Relaxed point defects in SCa (P63/mmc)

Each is one defect in a periodic cell, named by the atoms that it adds and removes. Nearby atoms may have rearranged, and its site needn't be the most stable one. Unless it was free, the lattice is the bulk crystal's, which may come from another functional.

Ca in place of one S atom (Ca109S107, charge +3, atomic moments summing to 0.2 μB), loosely relaxed in r2SCAN:
216
Lattice="12.0451 0 0 6.0226 10.4314 0 0 0 39.8135" pbc="T T T"
S 10.044 3.469 -0.004
S 14.045 3.468 -0.003
S 6.022 10.429 0.004
Ca 4.01 2.312 1.563
Ca 8.038 2.312 1.564
Ca 12.045 2.31 1.589
Ca 6.024 5.799 1.561
Ca 10.045 5.79 1.564
Ca 14.047 5.791 1.563
Ca 8.027 9.272 1.578
Ca 12.046 9.268 1.551
Ca 16.064 9.273 1.578
S 1.992 1.16 3.337
S 6.022 1.153 3.255
S 10.052 1.16 3.337
S 3.996 4.638 3.265
S 8.049 4.637 3.267
S 12.045 4.61 3.334
S 6.022 8.117 3.298
S 10.047 8.102 3.278
S 14.043 8.103 3.277
Ca 6.024 3.504 4.79
Ca 8.041 6.947 4.844
Ca 16.051 6.948 4.843
Ca 10.073 10.41 4.827
Ca 14.02 10.41 4.827
Ca 2.038 3.491 4.864
Ca 10.012 3.489 4.866
Ca 12.047 6.96 4.868
Ca 6.023 10.406 4.91
S 4.102 2.364 6.517
S 7.944 2.362 6.516
S 6.022 5.801 6.553
S 10.025 5.775 6.588
S 14.066 5.776 6.587
S 8.043 9.234 6.594
S 16.045 9.234 6.59
S 12.045 9.271 6.607
S 12.044 2.18 6.984
Ca 2.362 1.09 8.016
Ca 9.686 1.089 8.017
Ca 12.048 4.777 8.148
Ca 6.024 1.165 8.201
Ca 4.07 4.666 8.188
Ca 7.978 4.666 8.189
Ca 6.023 8.034 8.16
Ca 10.041 8.079 8.206
Ca 14.051 8.079 8.206
Ca 12.046 1.912 9.955
S 2.091 3.438 9.954
S 9.955 3.435 9.954
S 6.024 3.467 9.954
S 12.047 6.942 9.954
S 4.043 6.982 9.954
S 8.002 6.98 9.954
S 10.05 10.406 9.954
S 14.044 10.407 9.953
Ca 6.024 1.164 11.707
Ca 4.07 4.666 11.721
Ca 7.978 4.665 11.719
Ca 6.023 8.033 11.749
Ca 10.041 8.079 11.702
Ca 14.051 8.08 11.702
Ca 12.048 4.777 11.761
Ca 2.362 1.09 11.893
Ca 9.685 1.089 11.892
S 12.044 2.18 12.924
S 10.025 5.775 13.319
S 14.066 5.776 13.321
S 8.043 9.233 13.313
S 16.045 9.234 13.317
S 12.044 9.271 13.3
S 4.102 2.363 13.39
S 7.944 2.362 13.391
S 6.023 5.801 13.355
Ca 2.038 3.491 15.043
Ca 10.012 3.49 15.04
Ca 12.046 6.96 15.038
Ca 6.023 10.405 14.996
Ca 6.024 3.504 15.117
Ca 8.041 6.947 15.063
Ca 16.051 6.947 15.063
Ca 10.073 10.41 15.079
Ca 14.019 10.409 15.08
S 1.992 1.159 16.568
S 10.052 1.16 16.569
S 3.996 4.637 16.641
S 8.049 4.638 16.64
S 12.045 4.61 16.572
S 6.023 8.116 16.608
S 10.047 8.102 16.628
S 14.043 8.102 16.629
S 6.022 1.152 16.651
Ca 4.01 2.312 18.344
Ca 8.038 2.313 18.343
Ca 12.046 2.31 18.318
Ca 6.024 5.799 18.345
Ca 10.045 5.79 18.343
Ca 14.047 5.79 18.343
Ca 8.028 9.272 18.328
Ca 16.064 9.272 18.328
Ca 12.046 9.267 18.356
S 6.022 3.475 19.914
S 10.044 3.469 19.91
S 14.045 3.469 19.91
S 12.045 6.945 19.92
S 4.014 6.954 19.913
S 8.03 6.954 19.913
S 6.022 10.429 19.903
S 10.029 10.428 19.916
S 14.06 10.428 19.916
Ca 2.001 1.154 21.612
Ca 6.023 1.157 21.613
Ca 10.044 1.154 21.612
Ca 4.013 4.633 21.613
Ca 8.032 4.634 21.613
Ca 12.045 4.629 21.615
Ca 6.023 8.115 21.612
Ca 10.034 8.11 21.615
Ca 14.057 8.11 21.616
S 4.011 2.312 23.207
S 8.032 2.313 23.207
S 12.045 2.313 23.212
S 6.021 5.793 23.206
S 10.037 5.791 23.208
S 14.052 5.79 23.208
S 8.028 9.269 23.211
S 12.044 9.269 23.206
S 16.061 9.269 23.211
Ca 2.007 3.475 24.885
Ca 6.022 3.474 24.881
Ca 10.037 3.475 24.886
Ca 4.013 6.948 24.885
Ca 8.03 6.949 24.885
Ca 12.045 6.95 24.884
Ca 6.022 10.428 24.888
Ca 10.039 10.427 24.886
Ca 14.05 10.426 24.886
S 2.007 1.156 26.5
S 6.021 1.157 26.5
S 10.035 1.156 26.5
S 4.015 4.631 26.501
S 8.027 4.631 26.501
S 12.044 4.632 26.502
S 6.021 8.107 26.5
S 10.036 8.108 26.501
S 14.051 8.108 26.502
Ca 4.013 2.313 28.156
Ca 8.029 2.313 28.156
Ca 12.044 2.311 28.154
Ca 6.021 5.792 28.156
Ca 10.034 5.79 28.156
Ca 14.053 5.79 28.156
Ca 8.027 9.27 28.154
Ca 12.044 9.271 28.154
Ca 16.061 9.27 28.154
S 2.003 3.471 29.859
S 6.02 3.472 29.859
S 10.037 3.471 29.859
S 8.028 6.952 29.859
S 12.043 6.951 29.859
S 16.057 6.953 29.859
S 6.02 10.426 29.859
S 10.033 10.425 29.859
S 14.052 10.425 29.859
Ca 4.013 2.313 31.562
Ca 8.029 2.313 31.563
Ca 12.043 2.311 31.564
Ca 6.021 5.792 31.562
Ca 10.034 5.79 31.563
Ca 14.053 5.79 31.563
Ca 8.027 9.27 31.565
Ca 12.044 9.271 31.564
Ca 16.06 9.27 31.565
S 2.007 1.156 33.22
S 6.021 1.157 33.22
S 10.035 1.156 33.22
S 4.015 4.631 33.219
S 8.027 4.631 33.218
S 12.044 4.632 33.217
S 6.021 8.107 33.22
S 10.036 8.108 33.218
S 14.051 8.108 33.218
Ca 2.007 3.476 34.834
Ca 6.022 3.474 34.839
Ca 10.037 3.476 34.834
Ca 4.013 6.949 34.835
Ca 8.031 6.949 34.835
Ca 12.044 6.95 34.835
Ca 6.022 10.428 34.832
Ca 10.038 10.427 34.834
Ca 14.05 10.427 34.833
S 4.011 2.313 36.514
S 8.032 2.313 36.514
S 12.044 2.314 36.509
S 6.022 5.793 36.515
S 10.037 5.791 36.513
S 14.051 5.791 36.513
S 8.029 9.269 36.511
S 12.044 9.268 36.514
S 16.06 9.269 36.51
Ca 2.001 1.154 38.108
Ca 6.023 1.157 38.107
Ca 10.044 1.154 38.108
Ca 4.013 4.634 38.108
Ca 8.032 4.634 38.108
Ca 12.045 4.629 38.106
Ca 6.023 8.115 38.108
Ca 10.035 8.11 38.105
Ca 14.056 8.11 38.105
S 6.023 3.474 39.806
S 12.045 6.945 39.801
S 8.031 6.954 39.808
S 16.059 6.955 39.808
S 10.029 10.427 39.805
S 14.06 10.428 39.805

Ca in place of one S atom (Ca109S107, charge +1, atomic moments summing to 0.4 μB), relaxed in r2SCAN:
216
Lattice="12.0451 0 0 6.0226 10.4314 0 0 0 39.8135" pbc="T T T"
Ca 4.022 2.322 1.612
Ca 8.041 2.316 1.613
Ca 12.054 2.319 1.617
Ca 6.027 5.805 1.612
Ca 10.045 5.799 1.601
Ca 14.064 5.806 1.615
Ca 8.036 9.279 1.617
Ca 12.06 9.277 1.615
Ca 16.072 9.279 1.626
S 2.011 1.161 3.286
S 6.042 1.151 3.28
S 10.051 1.153 3.316
S 8.034 4.638 3.263
S 12.054 4.648 3.271
S 4.018 4.657 3.28
S 6.024 8.127 3.316
S 10.053 8.115 3.27
S 14.08 8.129 3.319
Ca 0.02 0.011 4.948
Ca 4.031 0.005 4.887
Ca 8.048 0.01 4.938
Ca 2.021 3.488 4.888
Ca 6.005 3.467 4.864
Ca 10.042 3.51 4.878
Ca 8.062 6.942 4.877
Ca 4.032 6.965 4.938
Ca 12.048 6.956 4.896
S 7.973 2.366 6.535
S 6.036 5.723 6.534
S 3.996 2.307 6.564
S 12.072 2.369 6.552
S 10.051 5.802 6.577
S 14.07 5.796 6.57
S 8.089 9.267 6.551
S 12.054 9.287 6.57
S 16.13 9.314 6.843
Ca 9.987 1.489 8.097
Ca 6.278 7.907 8.095
Ca 1.988 1.147 8.214
Ca 5.98 1.187 8.202
Ca 4.017 4.585 8.201
Ca 8.036 4.641 8.212
Ca 12.073 4.661 8.215
Ca 10.071 8.124 8.215
Ca 13.952 8.056 8.162
S 4 0.006 9.948
S 7.986 0.048 9.948
S 2.005 3.464 9.948
S 6.03 3.485 9.948
S 10.039 3.599 9.947
S 4.036 6.897 9.948
S 8.132 6.9 9.947
S 12.061 6.964 9.947
Ca 16.439 9.493 9.986
Ca 1.987 1.147 11.682
Ca 5.979 1.188 11.694
Ca 4.016 4.584 11.694
Ca 8.036 4.642 11.681
Ca 12.073 4.662 11.679
Ca 10.071 8.124 11.679
Ca 13.942 8.051 11.736
Ca 9.985 1.505 11.802
Ca 6.291 7.897 11.804
S 16.132 9.315 13.046
S 3.995 2.307 13.335
S 12.071 2.372 13.348
S 10.051 5.802 13.32
S 14.069 5.796 13.329
S 8.09 9.266 13.349
S 12.053 9.288 13.329
S 7.97 2.368 13.365
S 6.035 5.721 13.366
Ca 0.019 0.012 14.951
Ca 4.03 0.005 15.013
Ca 8.045 0.011 14.962
Ca 2.019 3.488 15.013
Ca 6.003 3.467 15.038
Ca 10.041 3.511 15.024
Ca 8.062 6.941 15.025
Ca 4.031 6.963 14.963
Ca 12.046 6.955 15.004
S 2.009 1.161 16.616
S 6.04 1.151 16.623
S 10.049 1.153 16.585
S 8.032 4.637 16.64
S 12.053 4.648 16.632
S 4.016 4.657 16.623
S 6.022 8.128 16.585
S 10.052 8.114 16.633
S 14.079 8.129 16.583
Ca 4.02 2.322 18.293
Ca 8.04 2.316 18.292
Ca 12.052 2.319 18.287
Ca 6.025 5.805 18.292
Ca 10.043 5.799 18.304
Ca 14.062 5.806 18.29
Ca 8.034 9.279 18.287
Ca 12.059 9.276 18.29
Ca 16.07 9.279 18.278
S 0.004 0.003 19.911
S 4.021 0.003 19.914
S 8.04 0.001 19.914
S 2.013 3.482 19.913
S 6.028 3.481 19.914
S 10.044 3.476 19.916
S 4.02 6.964 19.913
S 8.031 6.962 19.916
S 12.055 6.961 19.916
Ca 2.013 1.163 21.58
Ca 6.027 1.162 21.581
Ca 10.044 1.161 21.583
Ca 4.019 4.64 21.581
Ca 8.034 4.64 21.582
Ca 12.052 4.639 21.581
Ca 6.026 8.119 21.583
Ca 10.043 8.119 21.582
Ca 14.06 8.118 21.584
S 4.019 2.321 23.212
S 8.034 2.321 23.212
S 12.05 2.321 23.212
S 6.026 5.799 23.212
S 10.042 5.799 23.211
S 14.057 5.798 23.212
S 8.034 9.277 23.212
S 12.049 9.276 23.212
S 16.065 9.276 23.215
Ca 0.004 0.003 24.871
Ca 4.02 0.003 24.869
Ca 8.033 0.003 24.87
Ca 2.012 3.481 24.869
Ca 6.026 3.48 24.868
Ca 10.041 3.481 24.869
Ca 4.018 6.957 24.869
Ca 8.035 6.957 24.868
Ca 12.049 6.958 24.869
S 2.011 1.162 26.504
S 6.025 1.162 26.503
S 10.04 1.162 26.503
S 4.019 4.639 26.503
S 8.033 4.639 26.502
S 12.048 4.639 26.503
S 6.026 8.115 26.503
S 10.04 8.116 26.503
S 14.056 8.116 26.503
Ca 4.018 2.32 28.149
Ca 8.033 2.321 28.148
Ca 12.048 2.32 28.147
Ca 6.026 5.797 28.149
Ca 10.04 5.797 28.147
Ca 14.056 5.797 28.148
Ca 8.032 9.275 28.148
Ca 12.048 9.275 28.148
Ca 16.064 9.275 28.148
S 0.001 0.001 29.857
S 4.016 0.001 29.857
S 8.031 0.001 29.857
S 2.008 3.478 29.857
S 6.024 3.478 29.857
S 10.04 3.478 29.857
S 4.016 6.955 29.857
S 8.032 6.955 29.857
S 12.046 6.955 29.857
Ca 4.018 2.32 31.568
Ca 8.034 2.321 31.569
Ca 12.049 2.32 31.569
Ca 6.027 5.797 31.568
Ca 10.04 5.797 31.569
Ca 14.056 5.797 31.568
Ca 8.033 9.275 31.569
Ca 12.048 9.275 31.569
Ca 16.064 9.275 31.569
S 2.012 1.162 33.213
S 6.026 1.162 33.213
S 10.042 1.162 33.213
S 4.019 4.639 33.213
S 8.034 4.639 33.214
S 12.049 4.639 33.214
S 6.027 8.115 33.213
S 10.041 8.116 33.214
S 14.057 8.116 33.213
Ca 0.005 0.003 34.848
Ca 8.034 0.003 34.849
Ca 2.013 3.481 34.85
Ca 4.02 6.957 34.85
Ca 12.05 6.958 34.85
Ca 4.021 0.003 34.85
Ca 6.028 3.48 34.851
Ca 10.042 3.481 34.85
Ca 8.036 6.957 34.851
S 4.02 2.322 36.508
S 8.036 2.321 36.508
S 12.051 2.321 36.507
S 6.027 5.799 36.508
S 10.044 5.799 36.509
S 14.058 5.798 36.507
S 8.035 9.277 36.508
S 12.051 9.276 36.507
S 16.066 9.276 36.505
Ca 2.014 1.163 38.139
Ca 6.029 1.162 38.139
Ca 10.046 1.161 38.137
Ca 4.021 4.64 38.139
Ca 8.035 4.64 38.138
Ca 12.054 4.639 38.139
Ca 6.028 8.119 38.136
Ca 10.044 8.119 38.138
Ca 14.061 8.118 38.136
S 0.006 0.003 39.807
S 4.023 0.003 39.806
S 8.041 0.001 39.805
S 2.014 3.482 39.806
S 6.029 3.481 39.806
S 10.045 3.476 39.803
S 4.022 6.963 39.806
S 8.033 6.962 39.803
S 12.057 6.961 39.803
